Relaxed structures: R-3 CaSnF6(01-12) on C2/m As2Te3(100)

4 cells of CaSnF6(01-12) on 3 of As2Te3(100), with [2-1-10] along [001]; the film is strained by +2.4% and −3.2% in the plane and +0.3% along its normal. The learned potential PET-MAD placed the film on the substrate, for up to three pairs of terminations. DFT then relaxed up to 6 Å on each side of the interface, with the rest of the substrate held and the rest of the film rigid, and the same atoms of each slab alone.

The strained slab of R-3 CaSnF6(01-12) alone (20 Ca, 120 F and 20 Sn atoms), relaxed in r2SCAN+rVV10:
160
Lattice="0 10.0225 0 -12.0649 0 0 0 0 33.6" pbc="T T F"
F -10.73 3.761 7.272
F -4.538 8.577 7.436
F -5.301 3.723 7.532
F -9.933 8.468 7.613
F -2.914 5.57 8.224
F -11.376 1 8.369
F -8.8 5.571 8.402
F -2.593 0.256 8.507
F -5.337 1.087 8.461
F -11.6 6.094 8.553
F -8.56 0.436 8.739
F -5.6 6.179 8.734
Sn -10.417 4.563 8.981
Sn -4.452 4.601 9.035
Ca -1.244 1.924 9.095
Ca -7.172 2.173 9.079
Ca -7.529 7.225 9.149
Sn -4.354 9.52 9.091
F -3.154 3.099 9.244
Ca -1.445 7.021 9.161
Sn -10.297 9.562 9.157
F -9.159 3.109 9.481
F -0.025 8.742 9.483
F -12.059 3.658 9.665
F -6.116 8.849 9.715
F -3.29 8.032 9.864
F -5.937 3.755 10.049
F -9.286 8.172 10.163
F -4.087 0.381 10.841
F -10.123 5.277 10.803
F -3.831 5.283 10.786
F -10.343 0.458 10.902
F -1.086 1.314 11.193
F -7.075 1.373 11.167
F -1.025 6.321 11.191
F -7.116 6.384 11.176
F -11.109 2.908 12.364
F -5.028 2.869 12.436
F -7.814 3.709 12.414
F -1.789 3.691 12.384
F -11.116 7.924 12.358
F -5.059 7.897 12.362
F -1.784 8.705 12.38
F -7.782 8.752 12.46
Sn -6.781 2.129 12.964
Sn -0.749 2.129 12.964
Ca -9.799 4.637 12.964
Ca -3.767 4.637 12.964
Sn -6.781 7.14 12.964
Sn -0.749 7.14 12.964
Ca -9.799 9.648 12.964
Ca -3.767 9.648 12.964
F -11.777 0.555 13.547
F -5.744 0.555 13.547
F -11.777 5.566 13.547
F -5.744 5.566 13.547
F -8.486 1.338 13.577
F -2.454 1.338 13.577
F -8.486 6.349 13.577
F -2.454 6.349 13.577
F -6.449 2.902 14.753
F -0.416 2.902 14.753
F -6.449 7.913 14.753
F -0.416 7.913 14.753
F -9.443 3.86 15.047
F -3.411 3.86 15.047
F -9.443 8.871 15.047
F -3.411 8.871 15.047
F -7.406 0.415 16.224
F -1.373 0.415 16.224
F -7.406 5.426 16.224
F -1.373 5.426 16.224
F -10.15 1.197 16.255
F -4.118 1.197 16.255
F -10.15 6.208 16.255
F -4.118 6.208 16.255
Ca -6.098 2.131 16.836
Ca -0.065 2.131 16.836
Sn -9.112 4.634 16.837
Sn -3.08 4.634 16.837
Ca -6.098 7.142 16.836
Ca -0.065 7.142 16.836
Sn -9.112 9.645 16.837
Sn -3.08 9.645 16.837
F -8.075 3.06 17.42
F -2.042 3.06 17.42
F -10.817 3.843 17.449
F -4.785 3.843 17.449
F -8.075 8.072 17.42
F -2.042 8.072 17.42
F -10.817 8.854 17.449
F -4.785 8.854 17.449
F -8.78 0.396 18.626
F -2.747 0.396 18.626
F -8.78 5.408 18.626
F -2.747 5.408 18.626
F -11.774 1.354 18.92
F -5.741 1.354 18.92
F -11.774 6.365 18.92
F -5.741 6.365 18.92
F -9.736 2.92 20.097
F -3.704 2.92 20.097
F -6.448 3.703 20.128
F -0.416 3.703 20.128
F -9.736 7.931 20.097
F -3.704 7.931 20.097
F -6.448 8.714 20.128
F -0.416 8.714 20.128
Sn -11.443 2.129 20.709
Sn -5.41 2.129 20.709
Ca -8.428 4.637 20.709
Ca -2.396 4.637 20.709
Sn -11.443 7.14 20.709
Sn -5.41 7.14 20.709
Ca -8.428 9.648 20.709
Ca -2.396 9.648 20.709
F -10.4 0.562 21.287
F -4.367 0.562 21.287
F -7.123 1.355 21.317
F -1.091 1.355 21.317
F -10.4 5.573 21.287
F -4.367 5.573 21.287
F -7.123 6.366 21.317
F -1.091 6.366 21.317
F -11.142 2.936 22.485
F -5.109 2.936 22.485
F -11.142 7.947 22.485
F -5.109 7.947 22.485
F -8.11 3.929 22.841
F -2.078 3.929 22.841
F -8.11 8.941 22.841
F -2.078 8.941 22.841
F -6.087 0.439 23.989
F -0.054 0.439 23.989
F -8.942 1.197 24.033
F -2.91 1.197 24.033
F -6.087 5.45 23.989
F -0.054 5.45 23.989
F -8.942 6.208 24.033
F -2.91 6.208 24.033
Ca -10.863 2.191 24.535
Ca -4.831 2.191 24.535
Ca -10.863 7.203 24.535
Ca -4.831 7.203 24.535
Sn -7.814 4.687 24.652
Sn -1.782 4.687 24.652
Sn -7.814 9.698 24.652
Sn -1.782 9.698 24.652
F -6.758 3.084 25.147
F -0.726 3.084 25.147
F -6.758 8.096 25.147
F -0.726 8.096 25.147
F -9.528 3.836 25.236
F -3.496 3.836 25.236
F -9.528 8.847 25.236
F -3.496 8.847 25.236
F -7.514 0.519 26.347
F -1.482 0.519 26.347
F -7.514 5.53 26.347
F -1.482 5.53 26.347
